Relaxed structures from a DFT study of Ir on Si's site in SiGe (F-43m)

They can include metastable forms and reference structures, such as a clean host or a free molecule. Learned potentials proposed many of the starting structures, and made any amorphous part.

A periodic cell (Ge128IrSi127, charge -1, net moment 2 μB), relaxed in r2SCAN:
256
Lattice="-11.0934 11.0934 11.0934 11.0934 -11.0934 11.0934 11.0934 11.0934 -11.0934" pbc="T T T"
Si 9.706 9.708 -9.706
Si 6.94 9.708 -6.942
Ge 5.557 8.321 -5.559
Ge 8.32 5.546 -5.546
Ge 13.867 5.55 -5.545
Ge 11.092 8.32 -5.548
Ge 8.321 11.096 -5.549
Ge 5.546 13.868 -5.547
Si 15.254 4.162 -4.158
Si 6.934 6.934 -4.162
Si 12.479 6.936 -4.159
Si 4.175 9.706 -4.177
Si 9.706 9.708 -4.161
Si 6.932 12.481 -4.16
Si 4.157 15.252 -4.158
Si 9.708 4.174 -4.146
Ge 2.773 2.774 -2.773
Ge 8.319 2.774 -2.774
Ge 13.867 2.775 -2.771
Ge 5.547 5.546 -2.774
Ge 11.091 5.558 -2.763
Ge 2.794 8.321 -2.796
Ge 8.319 8.322 -2.773
Ge 5.545 11.095 -2.774
Ge 2.771 13.864 -2.771
Ge 2.76 19.414 -2.762
Si 4.16 1.387 -1.387
Si 15.255 1.389 -1.385
Si 6.933 4.159 -1.387
Si 12.477 4.161 -1.385
Si 4.159 6.934 -1.392
Si 9.705 6.941 -1.38
Si 15.25 6.934 -1.385
Si 1.407 9.693 -1.408
Si 6.93 9.707 -1.387
Si 4.155 12.475 -1.382
Si 1.383 15.248 -1.382
Si 4.157 18.027 -1.385
Si 1.378 20.801 -1.379
Ge 2.771 0.003 0.001
Ge 8.318 0.001 -0.002
Ge 13.866 0 -0.001
Ge 19.413 0.003 0.001
Ge -0.002 2.781 0.001
Ge 5.543 2.777 0.001
Ge 11.09 2.772 -0.001
Ge 16.64 2.777 0
Ge 8.318 5.548 0.001
Ge 13.863 5.545 0.001
Ge 2.764 5.558 -0.001
Ge 5.542 8.321 0.001
Ge 11.094 8.324 0.003
Ge 2.762 11.093 0.001
Ge 8.318 11.095 -0.001
Ge 0.008 13.855 0.008
Ge 5.545 13.867 -0.001
Ge 2.773 16.639 0.001
Ge -0.005 19.411 0.004
Si 4.158 -1.385 1.387
Si 9.706 -1.386 1.386
Si 15.254 -1.387 1.386
Si 1.385 1.392 1.387
Si 6.931 1.388 1.386
Si 12.472 1.381 1.386
Si 18.027 1.392 1.387
Si 15.238 4.148 1.388
Si 4.154 4.167 1.384
Si 9.704 4.16 1.387
Si 6.929 6.934 1.387
Si 12.48 6.934 1.389
Si 1.363 6.963 1.365
Ir -1.339 9.668 1.432
Si 4.153 9.709 1.385
Si 9.704 9.707 1.387
Si 1.404 12.492 1.406
Si 6.93 12.48 1.387
Si -1.385 15.243 1.389
Si 4.173 15.268 1.389
Si 1.385 18.024 1.388
Ge 2.772 -2.773 2.773
Ge 8.322 -2.769 2.775
Ge 13.867 -2.774 2.772
Ge -0.001 0.004 2.774
Ge 5.544 0.002 2.774
Ge 11.089 -0.003 2.775
Ge 16.641 0.002 2.771
Ge -2.773 2.781 2.772
Ge 2.77 2.781 2.775
Ge 8.318 2.774 2.775
Ge 13.855 2.764 2.773
Ge 5.541 5.549 2.776
Ge 11.091 5.547 2.774
Ge 16.619 5.531 2.771
Ge -0.008 5.571 2.765
Ge 2.756 8.329 2.768
Ge 8.317 8.319 2.775
Ge -0.014 11.13 2.76
Ge 5.542 11.093 2.774
Ge 11.094 11.09 2.77
Ge -2.767 13.856 2.783
Ge 2.792 13.886 2.773
Ge 8.318 13.866 2.771
Ge 0 16.635 2.775
Ge -2.771 19.412 2.769
Si -1.408 6.967 4.132
Si 1.375 9.73 4.148
Si 4.161 -4.157 4.16
Si 9.708 -4.159 4.161
Si 1.386 -1.385 4.16
Si 6.933 -1.384 4.162
Si 12.48 -1.388 4.161
Si -1.387 1.392 4.159
Si 4.158 1.391 4.161
Si 9.704 1.386 4.162
Si 15.252 1.387 4.158
Si 1.377 4.176 4.151
Si 6.93 4.16 4.162
Si 12.476 4.158 4.161
Si 4.149 6.942 4.153
Si 9.704 6.931 4.163
Si 15.25 6.929 4.165
Si 6.929 9.707 4.161
Si -1.369 12.493 4.177
Si 4.16 12.485 4.162
Si 9.705 12.474 4.153
Si -4.156 15.249 4.158
Si 1.391 15.254 4.165
Si -1.386 18.024 4.159
Ge 5.546 -2.772 5.547
Ge 11.094 -2.774 5.549
Ge 2.773 0.001 5.547
Ge 13.869 0 5.545
Ge 0.001 2.782 5.543
Ge 11.092 2.771 5.548
Ge 13.862 5.545 5.549
Ge -2.775 5.561 5.534
Ge 2.77 5.551 5.544
Ge -0.006 8.33 5.529
Ge 5.542 8.318 5.546
Ge 11.091 8.319 5.548
Ge -2.773 11.093 5.536
Ge 2.773 11.096 5.547
Ge 8.318 11.093 5.547
Ge -5.546 13.864 5.546
Ge 5.548 13.868 5.548
Ge 8.321 -0.002 5.551
Ge 5.548 2.771 5.553
Ge 8.319 5.541 5.552
Ge -0.002 13.886 5.566
Si 6.934 -4.159 6.932
Si 12.484 -4.164 6.931
Si 4.162 -1.385 6.936
Si 9.708 -1.389 6.939
Si 1.387 1.391 6.932
Si 6.936 1.382 6.942
Si 12.479 1.383 6.934
Si 9.705 4.15 6.943
Si -1.39 4.169 6.926
Si 4.158 4.162 6.932
Si -4.166 6.935 6.933
Si 1.379 6.942 6.922
Si 6.93 6.931 6.934
Si 12.475 6.931 6.937
Si -6.951 9.706 6.949
Si -1.389 9.709 6.927
Si 4.161 9.709 6.935
Si 9.705 9.707 6.935
Si -4.156 12.475 6.929
Si 1.388 12.485 6.934
Si 6.934 12.482 6.936
Si -6.932 15.252 6.931
Ge 8.319 -8.316 8.321
Ge 11.091 -5.563 8.3
Ge 5.547 -5.544 8.322
Ge 2.772 -2.772 8.32
Ge 8.322 -2.783 8.322
Ge 0 0.002 8.319
Ge 5.555 -0.009 8.329
Ge 11.104 -0.006 8.323
Ge -2.773 2.779 8.316
Ge 2.778 2.771 8.322
Ge 8.329 2.752 8.339
Ge -5.548 5.546 8.321
Ge 0.001 5.55 8.315
Ge 5.549 5.539 8.323
Ge 11.092 5.542 8.324
Ge -2.773 8.321 8.316
Ge 2.772 8.318 8.316
Ge 8.318 8.318 8.321
Ge -5.548 11.094 8.319
Ge -0.001 11.093 8.316
Ge 5.547 11.093 8.322
Si 9.706 -9.702 9.708
Si 6.938 -6.925 9.712
Si 12.479 -6.93 9.702
Si 9.721 -4.171 9.689
Si 1.387 -1.384 9.707
Si 6.948 -1.401 9.723
Si -1.388 1.389 9.704
Si 4.167 1.382 9.71
Si 9.716 1.35 9.738
Si 6.937 4.148 9.712
Si -4.162 4.16 9.707
Si 1.387 4.161 9.704
Si -1.387 6.934 9.703
Si 4.16 6.931 9.705
Si 9.704 6.93 9.709
Si -4.161 9.707 9.704
Si 1.387 9.707 9.704
Si 6.934 9.707 9.708
Si -1.388 12.479 9.704
Ge 11.068 -2.738 11.044
Ge 8.32 -5.529 11.094
Ge 5.546 -2.784 11.096
Ge 2.776 -0.002 11.095
Ge 0 2.774 11.092
Ge 5.562 2.755 11.103
Ge -2.773 5.548 11.092
Ge 2.777 5.542 11.093
Ge 8.322 5.539 11.097
Ge -5.548 8.322 11.093
Ge 0.001 8.319 11.091
Ge 5.546 8.318 11.093
Ge 8.372 -0.083 11.153
Si 9.704 -6.922 12.478
Si 6.914 -4.171 12.493
Si 4.164 -1.389 12.482
Si 1.387 1.386 12.478
Si 6.959 1.354 12.491
Si -1.387 4.16 12.479
Si 4.167 4.151 12.479
Si -4.154 6.941 12.479
Si 1.388 6.932 12.479
Si 6.934 6.93 12.478
Ge 8.268 -2.732 13.835
Ge 2.775 -2.774 13.869
Ge 5.547 -0.004 13.878
Ge 2.773 2.772 13.866
Ge -0.001 5.547 13.866
Ge 5.549 5.543 13.866
Ge -5.537 5.558 13.866
Si 4.163 6.931 15.249
Si 6.928 -6.93 15.253
Si 1.386 -1.388 15.254
Si 6.91 -1.398 15.274
Si 4.158 1.384 15.253
Si -4.159 4.162 15.252
Si 1.387 4.158 15.25
Ge 2.77 0 16.643
Ge -0.002 2.764 16.629
Ge -2.774 5.545 16.638
Ge 2.775 5.545 16.636
Ge 5.523 -2.772 16.661
Si 1.384 1.387 18.026
Si -1.386 4.148 18.012
Ge -0.003 0.002 19.416

A periodic cell (Ge128IrSi127, charge -1, net moment 2 μB), relaxed in HSE06:
256
Lattice="-11.1025 11.1025 11.1025 11.1025 -11.1025 11.1025 11.1025 11.1025 -11.1025" pbc="T T T"
Si 9.715 9.716 -9.714
Si 6.946 9.716 -6.947
Ge 8.327 5.55 -5.55
Ge 5.562 8.327 -5.563
Ge 11.101 8.327 -5.552
Ge 8.328 11.105 -5.553
Ge 5.551 13.879 -5.551
Ge 13.879 5.554 -5.55
Si 15.267 4.165 -4.162
Si 6.94 6.939 -4.165
Si 12.49 6.942 -4.162
Si 4.179 9.714 -4.18
Si 9.714 9.716 -4.164
Si 6.938 12.491 -4.163
Si 4.161 15.264 -4.161
Si 9.716 4.178 -4.149
Ge 2.775 2.776 -2.775
Ge 8.326 2.775 -2.777
Ge 13.879 2.776 -2.773
Ge 5.552 5.551 -2.776
Ge 11.101 5.562 -2.765
Ge 2.798 8.328 -2.799
Ge 8.326 8.329 -2.775
Ge 5.55 11.104 -2.776
Ge 2.774 13.876 -2.774
Ge 2.763 19.429 -2.764
Si 4.164 1.388 -1.388
Si 15.268 1.389 -1.386
Si 6.939 4.162 -1.388
Si 12.488 4.164 -1.386
Si 4.163 6.939 -1.392
Si 9.713 6.946 -1.381
Si 15.262 6.939 -1.387
Si 1.41 9.702 -1.411
Si 6.936 9.714 -1.387
Si 4.158 12.486 -1.383
Si 1.385 15.262 -1.383
Si 1.379 20.818 -1.38
Ge 2.774 0.002 0.002
Ge 8.326 0 -0.001
Ge 19.43 0.002 0.001
Ge -0.001 2.783 0.002
Ge 5.547 2.779 0.001
Ge 11.099 2.774 0
Ge 16.654 2.779 0
Ge 13.875 5.549 0.001
Ge 2.765 5.564 0
Ge 8.325 5.552 0.001
Ge 5.547 8.328 0.001
Ge 11.103 8.331 0.003
Ge 2.764 11.102 0.001
Ge 8.325 11.103 -0.001
Ge 0.009 13.868 0.007
Ge 5.55 13.878 -0.001
Ge 2.776 16.653 0.001
Ge -0.004 19.427 0.004
Si 4.162 -1.386 1.388
Si 9.715 -1.388 1.387
Si 15.266 -1.388 1.387
Si 1.387 1.393 1.389
Si 6.937 1.389 1.388
Si 12.483 1.381 1.387
Si 18.043 1.392 1.388
Si 4.157 4.17 1.385
Si 9.713 4.163 1.388
Si 15.25 4.15 1.389
Si 6.935 6.939 1.389
Si 12.49 6.94 1.39
Si 1.361 6.971 1.365
Ir -1.334 9.67 1.44
Si 4.156 9.717 1.387
Si 9.713 9.714 1.389
Si 1.407 12.506 1.406
Si 6.936 12.489 1.388
Si -1.386 15.256 1.391
Si 4.178 15.281 1.389
Si 1.386 18.039 1.389
Ge 2.774 -2.776 2.775
Ge 8.329 -2.772 2.777
Ge 13.879 -2.776 2.775
Ge 0 0.003 2.777
Ge 5.549 0.002 2.777
Ge 11.099 -0.003 2.777
Ge 16.655 0.001 2.773
Ge -2.775 2.783 2.775
Ge 2.772 2.784 2.778
Ge 8.325 2.776 2.777
Ge 13.867 2.766 2.775
Ge 16.633 5.533 2.774
Ge -0.009 5.576 2.767
Ge 5.545 5.554 2.778
Ge 11.101 5.551 2.776
Ge 2.757 8.336 2.77
Ge 8.324 8.325 2.778
Ge -0.014 11.147 2.761
Ge 5.547 11.102 2.776
Ge 11.103 11.099 2.773
Ge -2.77 13.868 2.786
Ge 2.796 13.898 2.775
Ge 8.326 13.877 2.773
Ge 0.001 16.648 2.777
Ge -2.773 19.427 2.772
Si -1.411 6.974 4.133
Si 1.373 9.739 4.149
Si 4.164 -4.161 4.164
Si 9.716 -4.163 4.164
Si 1.388 -1.387 4.164
Si 6.939 -1.385 4.165
Si 12.49 -1.389 4.164
Si -1.388 1.393 4.163
Si 4.162 1.392 4.165
Si 9.712 1.387 4.166
Si 15.265 1.388 4.162
Si 1.378 4.18 4.154
Si 6.935 4.163 4.166
Si 12.486 4.161 4.165
Si 4.151 6.948 4.156
Si 9.713 6.936 4.167
Si 15.263 6.935 4.168
Si 6.935 9.714 4.165
Si -1.37 12.506 4.182
Si 4.164 12.495 4.165
Si 9.713 12.484 4.157
Si -4.16 15.262 4.162
Si 1.392 15.266 4.168
Si -1.387 18.039 4.163
Ge 13.88 0 5.55
Ge 0.001 2.784 5.548
Ge -2.776 5.566 5.538
Ge 2.772 5.555 5.548
Ge -0.006 8.336 5.532
Ge -2.775 11.102 5.54
Ge 2.774 11.104 5.55
Ge 5.551 -2.775 5.552
Ge 11.104 -2.777 5.554
Ge 2.777 0.001 5.554
Ge 8.329 -0.003 5.556
Ge 5.554 2.773 5.558
Ge 11.101 2.774 5.553
Ge 8.326 5.544 5.558
Ge 13.874 5.55 5.553
Ge -5.575 8.328 5.573
Ge 5.546 8.324 5.551
Ge 11.101 8.326 5.553
Ge 8.325 11.101 5.552
Ge -5.551 13.876 5.551
Ge -0.001 13.898 5.572
Ge 5.553 13.879 5.553
Si 6.94 -4.163 6.937
Si 12.495 -4.168 6.937
Si 4.167 -1.387 6.944
Si 9.716 -1.39 6.945
Si 1.388 1.392 6.938
Si 6.942 1.383 6.949
Si 12.489 1.385 6.939
Si -1.391 4.172 6.932
Si 4.161 4.165 6.938
Si -4.168 6.94 6.939
Si 1.379 6.948 6.927
Si 6.936 6.936 6.94
Si 12.486 6.937 6.943
Si -1.39 9.717 6.932
Si 4.163 9.717 6.94
Si 9.713 9.714 6.941
Si -4.159 12.486 6.934
Si 1.389 12.495 6.94
Si 6.94 12.492 6.942
Si -6.938 15.264 6.938
Si 9.713 4.151 6.95
Si -6.957 9.714 6.955
Ge 8.326 -8.324 8.328
Ge 11.1 -5.569 8.307
Ge 5.552 -5.55 8.328
Ge 2.775 -2.775 8.327
Ge 8.329 -2.787 8.328
Ge 0 0.002 8.326
Ge 5.563 -0.011 8.34
Ge 11.113 -0.005 8.33
Ge -2.775 2.78 8.323
Ge 2.781 2.773 8.33
Ge 8.338 2.752 8.349
Ge 5.554 5.543 8.331
Ge 11.101 5.547 8.33
Ge -5.552 5.551 8.328
Ge 0.002 5.554 8.321
Ge -2.775 8.328 8.323
Ge 2.774 8.325 8.322
Ge 8.325 8.325 8.328
Ge -5.552 11.104 8.326
Ge -0.001 11.101 8.323
Ge 5.552 11.102 8.328
Si 9.715 -9.711 9.717
Si 6.944 -6.931 9.72
Si 12.49 -6.936 9.711
Si 9.728 -4.177 9.694
Si 1.388 -1.385 9.715
Si 6.957 -1.404 9.735
Si 9.726 1.349 9.749
Si -1.389 1.39 9.713
Si 4.172 1.383 9.719
Si -4.164 4.163 9.715
Si 1.389 4.164 9.711
Si 6.944 4.151 9.72
Si -6.941 6.939 9.716
Si -1.388 6.939 9.711
Si 4.164 6.936 9.712
Si 9.712 6.935 9.717
Si -4.164 9.714 9.712
Si 1.388 9.714 9.711
Si 6.94 9.715 9.716
Si -1.388 12.489 9.712
Ge 11.075 -2.739 11.046
Ge 8.327 -5.534 11.104
Ge 5.55 -2.787 11.105
Ge 2.779 -0.002 11.105
Ge 0.001 2.776 11.101
Ge 5.57 2.754 11.114
Ge 2.781 5.545 11.103
Ge 8.329 5.544 11.106
Ge -2.775 5.553 11.101
Ge -5.552 8.329 11.102
Ge 0.002 8.325 11.1
Ge 5.551 8.325 11.102
Ge 2.775 11.102 11.101
Ge 8.387 -0.089 11.169
Si 9.712 -6.928 12.488
Si 6.917 -4.177 12.503
Si 4.168 -1.39 12.493
Si 1.389 1.387 12.488
Si 6.968 1.352 12.503
Si -1.388 4.164 12.489
Si 4.172 4.153 12.489
Si -4.157 6.946 12.489
Si 1.39 6.936 12.489
Si 6.94 6.935 12.488
Ge 8.268 -2.735 13.846
Ge 2.777 -2.777 13.88
Ge 5.551 -0.004 13.89
Ge 2.776 2.774 13.878
Ge 5.553 5.547 13.878
Ge -5.541 5.562 13.878
Ge -0.001 5.552 13.878
Si 6.935 -6.936 15.266
Si 1.388 -1.39 15.267
Si 6.914 -1.399 15.288
Si 4.161 1.386 15.266
Si -4.163 4.164 15.265
Si 1.388 4.162 15.263
Si 4.166 6.937 15.262
Ge -0.001 2.766 16.643
Ge 2.773 0 16.657
Ge -2.776 5.549 16.652
Ge 2.777 5.55 16.65
Si 1.385 1.388 18.042
Si -1.387 4.15 18.027
Ge -0.003 0.001 19.432

A periodic cell (Ge128IrSi127, charge -1), relaxed in HSE06:
256
Lattice="-11.1025 11.1025 11.1025 11.1025 -11.1025 11.1025 11.1025 11.1025 -11.1025" pbc="T T T"
Ge 11.1 11.096 -8.325
Si 6.945 9.704 -6.939
Si 12.486 9.7 -6.943
Si 9.711 12.488 -6.936
Ge 11.099 8.305 -5.56
Ge 5.553 13.881 -5.551
Ge 5.548 8.33 -5.544
Ge 8.32 11.1 -5.544
Si 4.164 4.169 -4.159
Si 6.94 6.938 -4.165
Si 12.493 6.931 -4.163
Si 4.159 9.722 -4.155
Si 9.714 9.704 -4.17
Si 6.927 12.49 -4.152
Si 15.278 4.166 -4.15
Ge 2.776 2.779 -2.772
Ge 8.324 2.779 -2.776
Ge 13.881 2.776 -2.772
Ge 5.545 5.565 -2.77
Ge 11.099 5.551 -2.775
Ge 8.32 8.33 -2.773
Ge 13.875 8.323 -2.776
Ge 2.76 8.36 -2.754
Ge 5.526 11.114 -2.751
Ge 11.1 11.097 -2.782
Ge 5.549 16.646 -2.774
Ge 2.778 19.408 -2.766
Si 15.269 1.389 -1.384
Si 1.392 4.171 -1.383
Si 6.934 4.169 -1.388
Si 12.488 4.162 -1.387
Si 9.711 6.941 -1.388
Si 15.263 6.938 -1.382
Si 4.157 6.963 -1.382
Si 6.93 9.722 -1.383
Si 1.379 9.772 -1.356
Si 4.125 12.504 -1.35
Si 9.714 12.488 -1.393
Si 6.937 15.261 -1.383
Si 4.145 17.999 -1.369
Si 1.391 20.803 -1.384
Ge 13.878 0.001 0.001
Ge 19.437 -0.007 0.008
Ge 0.011 2.781 0.012
Ge 5.547 2.779 -0.001
Ge 11.096 2.776 0
Ge 16.659 2.776 0.004
Ge 13.876 5.548 0.002
Ge 2.772 5.568 0.003
Ge 8.318 5.56 0.001
Ge 11.102 8.328 0
Ge 5.529 8.36 0.015
Ge 8.325 11.107 0.001
Ge 5.548 13.882 0.01
Ge 2.756 16.587 0.019
Ge 0.003 19.411 0.004
Ge 2.665 11.218 0.111
Si 9.713 -1.388 1.387
Si 15.266 -1.388 1.389
Si 1.387 1.384 1.388
Si 6.933 1.386 1.385
Si 12.49 1.391 1.388
Si 18.047 1.386 1.391
Si -1.384 4.171 1.392
Si 4.158 4.171 1.384
Si 9.708 4.167 1.386
Si 15.271 4.167 1.39
Si 12.49 6.939 1.388
Si 1.387 6.965 1.388
Si 6.927 6.956 1.386
Si 9.715 9.718 1.386
Si -1.356 9.772 1.379
Si 4.131 9.772 1.397
Si 6.938 12.49 1.394
Ir 1.387 12.749 1.388
Si 4.153 15.216 1.437
Si 1.387 18.01 1.388
Si -1.384 20.803 1.391
Ge 0.11 11.218 2.666
Ge 13.878 -2.775 2.776
Ge 5.543 -0.007 2.768
Ge 11.101 0.001 2.775
Ge 16.66 -0.005 2.777
Ge -2.772 2.779 2.777
Ge 2.763 2.781 2.764
Ge 8.321 2.776 2.772
Ge 13.883 2.776 2.776
Ge 11.104 5.548 2.775
Ge 0.002 5.568 2.773
Ge 5.546 5.56 2.771
Ge 2.781 8.35 2.781
Ge 8.333 8.326 2.775
Ge -2.755 8.36 2.761
Ge 5.566 11.102 2.799
Ge 0.018 16.587 2.757
Ge 5.551 16.643 2.779
Ge -2.767 19.408 2.779
Ge 2.771 19.411 2.772
Ge 2.905 13.734 2.906
Si 4.138 1.383 4.139
Si 1.396 9.772 4.132
Si -1.351 12.504 4.126
Si -1.37 17.999 4.145
Si 15.266 -4.161 4.167
Si 6.934 -1.392 4.156
Si 12.492 -1.385 4.163
Si 9.71 1.389 4.16
Si 15.271 1.386 4.164
Si -4.16 4.169 4.164
Si 1.383 4.171 4.159
Si 6.929 4.167 4.154
Si 12.492 4.162 4.163
Si 4.16 6.949 4.161
Si 9.717 6.938 4.158
Si -1.383 6.963 4.158
Si -4.156 9.722 4.159
Si 6.953 9.71 4.169
Si 1.436 15.216 4.154
Si 4.166 18.033 4.166
Si 4.296 12.48 4.297
Ge 11.103 -2.776 5.545
Ge 2.767 -0.007 5.543
Ge 8.316 -0.001 5.54
Ge -0.002 2.779 5.548
Ge 5.511 2.778 5.511
Ge 11.099 2.776 5.548
Ge -2.77 5.565 5.546
Ge 2.771 5.56 5.547
Ge 8.322 5.555 5.541
Ge -5.545 8.33 5.549
Ge 0.014 8.36 5.53
Ge -2.751 11.114 5.527
Ge 0.01 13.882 5.549
Ge 8.337 -5.547 5.556
Ge 13.876 -5.543 5.56
Ge 5.549 -2.779 5.55
Ge 13.877 0.004 5.553
Ge 13.881 5.551 5.551
Ge 5.553 8.329 5.554
Ge 11.105 8.323 5.552
Ge 2.798 11.102 5.567
Ge 8.338 11.101 5.562
Ge -5.551 13.881 5.553
Ge 5.639 13.89 5.64
Ge -2.775 16.646 5.55
Ge 2.779 16.643 5.552
Si 9.724 -6.936 6.948
Si 6.94 -4.164 6.941
Si 4.155 -1.392 6.935
Si 9.709 -1.392 6.924
Si 1.384 1.386 6.933
Si 6.88 1.385 6.881
Si 12.483 1.388 6.939
Si -1.389 4.169 6.935
Si 4.153 4.166 6.93
Si 9.702 4.166 6.926
Si 15.261 4.158 6.941
Si -4.166 6.938 6.941
Si 6.937 6.939 6.938
Si 12.487 6.931 6.939
Si 1.385 6.956 6.928
Si -6.939 9.704 6.946
Si -1.384 9.722 6.931
Si 9.722 9.71 6.944
Si -4.152 12.49 6.928
Si 1.393 12.49 6.939
Si -1.384 15.261 6.938
Si 12.492 -4.147 6.951
Si 4.168 9.71 6.954
Si 6.996 12.488 6.997
Ge 8.238 2.788 8.239
Ge 5.555 -5.547 8.338
Ge 11.106 -5.542 8.332
Ge 8.324 -2.773 8.325
Ge 5.539 -0.001 8.317
Ge 11.079 0 8.312
Ge -2.777 2.779 8.325
Ge 2.771 2.776 8.322
Ge 13.867 2.78 8.33
Ge 11.098 5.541 8.327
Ge 0.001 5.56 8.319
Ge 5.54 5.555 8.323
Ge -2.774 8.33 8.32
Ge 2.774 8.326 8.333
Ge 8.328 8.324 8.329
Ge -5.545 11.1 8.32
Ge 0 11.107 8.326
Ge 5.561 11.101 8.339
Ge 8.366 -8.324 8.367
Si 9.581 1.377 9.582
Si 9.739 -9.72 9.74
Si 6.948 -6.936 9.725
Si 9.717 -4.154 9.718
Si 1.387 -1.388 9.714
Si 6.924 -1.392 9.709
Si 4.159 1.389 9.711
Si 12.441 4.114 9.724
Si 1.386 4.167 9.709
Si 6.925 4.166 9.702
Si -1.389 6.941 9.712
Si 4.158 6.938 9.717
Si 9.711 6.93 9.712
Si -4.171 9.704 9.715
Si 1.385 9.718 9.716
Si 6.943 9.71 9.723
Si -6.937 12.488 9.712
Si -1.394 12.488 9.715
Ge 10.972 2.632 10.972
Ge 8.331 -5.542 11.107
Ge 5.544 -2.776 11.104
Ge 11.096 -2.753 11.097
Ge 2.774 0.001 11.102
Ge 8.311 0 11.08
Ge -0.001 2.776 11.097
Ge 5.548 2.776 11.1
Ge 2.774 5.548 11.105
Ge 8.326 5.541 11.099
Ge -2.775 5.551 11.1
Ge -5.561 8.305 11.1
Ge -0.001 8.328 11.102
Ge 5.551 8.323 11.106
Ge -8.326 11.096 11.101
Ge -2.783 11.097 11.101
Si 9.724 4.114 12.442
Si 6.95 -4.147 12.493
Si 4.162 -1.385 12.493
Si 1.387 1.391 12.491
Si 6.939 1.388 12.484
Si -1.388 4.162 12.488
Si 4.162 4.162 12.493
Si -4.164 6.931 12.494
Si 1.387 6.939 12.491
Si 6.938 6.931 12.488
Si -6.944 9.7 12.487
Ge 5.559 -5.542 13.877
Ge 2.775 -2.775 13.879
Ge 0 0.001 13.879
Ge 5.552 0.004 13.877
Ge -2.773 2.776 13.881
Ge 2.775 2.776 13.884
Ge 8.329 2.78 13.868
Ge 0.001 5.548 13.877
Ge 5.55 5.551 13.881
Ge -2.776 8.323 13.875
Si 4.166 -4.161 15.266
Si 1.388 -1.388 15.267
Si -1.384 1.389 15.27
Si 4.163 1.386 15.272
Si -4.151 4.166 15.279
Si 1.389 4.167 15.272
Si 6.94 4.158 15.262
Si -1.383 6.938 15.264
Ge 2.777 -0.005 16.66
Ge 0.004 2.776 16.66
Si 1.39 1.386 18.048
Ge 0.007 -0.007 19.438
